Relaxed crystal structures

CaCu4Mn2O8 (I4/mmm), relaxed in r2SCAN+U:
{"group": "I4/mmm", "cell": {"a": 6.54, "c": 9.347}, "sites": [["Ca", "2a", 0, 0, 0], ["Mn", "4c", 0, 0.5, 0], ["Cu", "8f", 0.25, 0.25, 0.25], ["O", "16n", 0, 0.2942, 0.1408]]}

Cu15CoFe2Sc18O39 (P-62m), relaxed in r2SCAN+U:
{"group": "P-62m", "cell": {"a": 5.603, "c": 34.42}, "sites": [["Co", "1a", 0, 0, 0], ["Fe", "2c", "1/3", "2/3", 0], ["O", "3f", 0.3324, 0, 0], ["O", "2e", 0, 0, 0.056], ["O", "4h", "1/3", "2/3", 0.0582], ["Sc", "6i", 0.3344, 0, 0.0867], ["O", "6i", 0.6697, 0, 0.116], ["Cu", "6i", 0.6692, 0, 0.1694], ["O", "6i", 0.6667, 0, 0.2227], ["Sc", "6i", 0.3333, 0, 0.252], ["O", "2e", 0, 0, 0.2813], ["O", "4h", "1/3", "2/3", 0.2813], ["Cu", "2e", 0, 0, 0.3347], ["Cu", "4h", "1/3", "2/3", 0.3347], ["O", "2e", 0, 0, 0.388], ["O", "4h", "1/3", "2/3", 0.388], ["Sc", "6i", 0.3333, 0, 0.4173], ["O", "6i", 0.6667, 0, 0.4466], ["Cu", "3g", 0.6667, 0, 0.5]]}

Cu5FeSc5CrO13 (P3m1), relaxed in r2SCAN+U:
{"group": "P3m1", "cell": {"a": 3.206, "c": 34.479}, "sites": [["Fe", "1b", "1/3", "2/3", 0], ["O", "1a", 0, 0, 0], ["O", "1b", "1/3", "2/3", 0.0589], ["Sc", "1a", 0, 0, 0.0887], ["O", "1c", "2/3", "1/3", 0.1183], ["Cu", "1c", "2/3", "1/3", 0.1716], ["O", "1c", "2/3", "1/3", 0.2249], ["Sc", "1a", 0, 0, 0.2545], ["O", "1b", "1/3", "2/3", 0.2841], ["Cu", "1b", "1/3", "2/3", 0.3374], ["O", "1b", "1/3", "2/3", 0.3908], ["Cr", "1a", 0, 0, 0.4171], ["O", "1c", "2/3", "1/3", 0.4434], ["Cu", "1c", "2/3", "1/3", 0.4968], ["O", "1c", "2/3", "1/3", 0.5501], ["Sc", "1a", 0, 0, 0.5797], ["O", "1b", "1/3", "2/3", 0.6093], ["Cu", "1b", "1/3", "2/3", 0.6626], ["O", "1b", "1/3", "2/3", 0.7159], ["Sc", "1a", 0, 0, 0.7455], ["O", "1c", "2/3", "1/3", 0.7751], ["Cu", "1c", "2/3", "1/3", 0.8284], ["O", "1c", "2/3", "1/3", 0.8817], ["Sc", "1a", 0, 0, 0.9113], ["O", "1b", "1/3", "2/3", 0.9411]]}

Cu8Fe4Sc4Sn2O21 (P1), relaxed in r2SCAN+U:
{"group": "P1", "cell": {"a": 5.653, "b": 5.538, "c": 17.621, "alpha": 93.11, "beta": 83.95, "gamma": 120.75}, "sites": [["Fe", "1a", 0, 0, 0], ["Fe", "1a", 0.344, 0.6746, 0], ["Fe", "1a", 0.6694, 0.3281, 0], ["O", "1a", 0.3256, 0.0004, 1.0001], ["O", "1a", 1.003, 0.3455, -0.0002], ["O", "1a", 0.6579, 0.6558, 1], ["O", "1a", 0.9397, -0.0025, 0.112], ["O", "1a", 0.6323, 0.3319, 0.1181], ["O", "1a", 0.3161, 0.679, 0.1185], ["Cu", "1a", 0.2913, 0.0032, 0.1755], ["Sc", "1a", 0.954, 0.334, 0.1758], ["Sn", "1a", 0.6221, 0.6688, 0.1743], ["O", "1a", 0.6321, -0.0049, 0.2377], ["O", "1a", 0.9398, 0.6811, 0.2307], ["O", "1a", 0.2773, 0.3315, 0.2314], ["Cu", "1a", 0.5777, -0.007, 0.3411], ["Cu", "1a", 0.9173, 0.6912, 0.3367], ["Cu", "1a", 0.2423, 0.3208, 0.3373], ["O", "1a", 0.5308, 0.0009, 0.4449], ["O", "1a", 0.8841, 0.6769, 0.442], ["O", "1a", 0.2095, 0.3269, 0.4424], ["Fe", "1a", 0.1906, 0.0015, 0.4995], ["Sc", "1a", 0.8583, 0.3372, 0.4997], ["Sc", "1a", 0.5226, 0.6664, 0.5005], ["O", "1a", 0.8502, 0.0022, 0.5548], ["O", "1a", 0.4975, 0.3265, 0.5575], ["O", "1a", 0.1714, 0.6769, 0.5578], ["Cu", "1a", 0.822, -0.0056, 0.6587], ["Cu", "1a", 0.4582, 0.3196, 0.6626], ["Cu", "1a", 0.1334, 0.6903, 0.6631], ["O", "1a", 0.7887, -0.0053, 0.7623], ["O", "1a", 0.0906, 0.6797, 0.7693], ["O", "1a", 0.4283, 0.3307, 0.7686], ["Cu", "1a", 0.4062, 0.0025, 0.8241], ["Sc", "1a", 0.0689, 0.3334, 0.8246], ["Sn", "1a", 0.7362, 0.6681, 0.8257], ["O", "1a", 0.0132, -0.0035, 0.888], ["O", "1a", 0.7089, 0.331, 0.8818], ["O", "1a", 0.3942, 0.6793, 0.8814]]}

Cu8Fe4Sc4Ti2O21 (P1), relaxed in r2SCAN+U:
{"group": "P1", "cell": {"a": 5.611, "b": 5.475, "c": 17.539, "alpha": 93.12, "beta": 83.97, "gamma": 120.91}, "sites": [["Fe", "1a", 0, 0, 0], ["Fe", "1a", 0.3495, 0.6789, 0.0002], ["Fe", "1a", 0.6741, 0.3313, 0], ["O", "1a", 0.3282, 0.0041, 1.0002], ["O", "1a", 1.0121, 0.3443, -0.0003], ["O", "1a", 0.6675, 0.6606, 1.0001], ["O", "1a", 0.9332, -0.0119, 0.1131], ["O", "1a", 0.6449, 0.3464, 0.1189], ["O", "1a", 0.3356, 0.686, 0.1189], ["Cu", "1a", 0.3048, 0.0147, 0.1752], ["Sc", "1a", 0.9672, 0.3444, 0.1757], ["Ti", "1a", 0.6382, 0.6851, 0.1732], ["O", "1a", 0.6461, -0.0177, 0.2366], ["O", "1a", 0.9433, 0.6877, 0.2289], ["O", "1a", 0.2962, 0.3473, 0.2293], ["Cu", "1a", 0.5877, -0.01, 0.3399], ["Cu", "1a", 0.9224, 0.6964, 0.3351], ["Cu", "1a", 0.2573, 0.332, 0.3352], ["O", "1a", 0.5396, 0.0064, 0.444], ["O", "1a", 0.8928, 0.6825, 0.441], ["O", "1a", 0.219, 0.3327, 0.4411], ["Fe", "1a", 0.2, 0.0074, 0.4994], ["Sc", "1a", 0.8678, 0.3435, 0.4996], ["Sc", "1a", 0.5313, 0.6714, 0.5008], ["O", "1a", 0.8601, 0.0086, 0.5557], ["O", "1a", 0.5069, 0.3319, 0.5588], ["O", "1a", 0.1806, 0.6827, 0.5589], ["Cu", "1a", 0.8332, -0.0065, 0.6599], ["Cu", "1a", 0.4708, 0.3296, 0.6648], ["Cu", "1a", 0.1385, 0.6945, 0.6649], ["O", "1a", 0.802, -0.018, 0.7635], ["O", "1a", 0.0927, 0.6859, 0.7711], ["O", "1a", 0.4455, 0.3463, 0.7707], ["Cu", "1a", 0.4191, 0.0137, 0.8246], ["Sc", "1a", 0.0819, 0.3437, 0.8249], ["Ti", "1a", 0.751, 0.6842, 0.8267], ["O", "1a", 0.0074, -0.0133, 0.8871], ["O", "1a", 0.7216, 0.3452, 0.8812], ["O", "1a", 0.4141, 0.6863, 0.8812]]}

Cu8Cd2Fe4Sc2Sb2O21 (P1), relaxed in r2SCAN+U:
{"group": "P1", "cell": {"a": 5.664, "b": 5.563, "c": 17.715, "alpha": 93.13, "beta": 83.98, "gamma": 120.51}, "sites": [["Fe", "1a", 0, 0, 0], ["Fe", "1a", 0.3437, 0.6771, 0], ["Fe", "1a", 0.6712, 0.3353, 0], ["O", "1a", 0.3294, 0.0052, 0.0001], ["O", "1a", 0.0039, 0.3449, 0.9997], ["O", "1a", 0.6576, 0.6614, 0], ["O", "1a", 0.937, 0.9735, 0.1122], ["O", "1a", 0.6198, 0.3503, 0.1161], ["O", "1a", 0.3428, 0.7021, 0.1184], ["Cu", "1a", 0.2998, 0.0148, 0.1756], ["Cd", "1a", 0.9575, 0.3415, 0.1809], ["Sb", "1a", 0.6258, 0.6751, 0.1738], ["O", "1a", 0.596, 0.9591, 0.2392], ["O", "1a", 0.9313, 0.7093, 0.2325], ["O", "1a", 0.3175, 0.3452, 0.2339], ["Cu", "1a", 0.5619, 0.9635, 0.3426], ["Cu", "1a", 0.9046, 0.7048, 0.3383], ["Cu", "1a", 0.2776, 0.339, 0.3393], ["O", "1a", 0.5357, 0.0012, 0.4455], ["O", "1a", 0.8882, 0.679, 0.4424], ["O", "1a", 0.2164, 0.3294, 0.4434], ["Fe", "1a", 0.1957, 0.003, 0.4996], ["Sc", "1a", 0.8641, 0.3391, 0.4987], ["Sc", "1a", 0.5277, 0.6687, 0.5016], ["O", "1a", 0.8563, 0.0053, 0.5545], ["O", "1a", 0.5053, 0.3285, 0.5566], ["O", "1a", 0.1744, 0.6785, 0.5573], ["Cu", "1a", 0.8078, 0.9686, 0.6574], ["Cu", "1a", 0.493, 0.3354, 0.6608], ["Cu", "1a", 0.1213, 0.7002, 0.6616], ["O", "1a", 0.7525, 0.9568, 0.7607], ["O", "1a", 0.0819, 0.7051, 0.7674], ["O", "1a", 0.4686, 0.3422, 0.7661], ["Cu", "1a", 0.414, 0.0125, 0.824], ["Cd", "1a", 0.0747, 0.3392, 0.8198], ["Sb", "1a", 0.7388, 0.673, 0.8261], ["O", "1a", 1.0105, 0.9711, 0.8879], ["O", "1a", 0.6943, 0.3485, 0.8838], ["O", "1a", 0.4205, 0.7019, 0.8815]]}

Cu5FeSc6O13 (P-6m2), relaxed in HSE06:
{"group": "P-6m2", "cell": {"a": 3.242, "c": 34.372}, "sites": [["Fe", "1c", "1/3", "2/3", 0], ["O", "1a", 0, 0, 0], ["O", "2h", "1/3", "2/3", 0.0585], ["Sc", "2g", 0, 0, 0.0878], ["O", "2i", "2/3", "1/3", 0.117], ["Cu", "2i", "2/3", "1/3", 0.1703], ["O", "2i", "2/3", "1/3", 0.2236], ["Sc", "2g", 0, 0, 0.2527], ["O", "2h", "1/3", "2/3", 0.2819], ["Cu", "2h", "1/3", "2/3", 0.3351], ["O", "2h", "1/3", "2/3", 0.3884], ["Sc", "2g", 0, 0, 0.4176], ["O", "2i", "2/3", "1/3", 0.4467], ["Cu", "1f", "2/3", "1/3", 0.5]]}

LiCa2Cu4FeO8 (P-4m2), relaxed in r2SCAN+U:
{"group": "P-4m2", "cell": {"a": 5.55, "c": 5.566}, "sites": [["Fe", "1a", 0, 0, 0], ["Li", "1d", 0, 0, 0.5], ["Ca", "2g", 0, 0.5, 0.7349], ["Cu", "4k", 0.2509, 0.5, 0.2579], ["O", "4h", 0.2408, 0.2408, 0], ["O", "4i", 0.254, 0.254, 0.5]]}
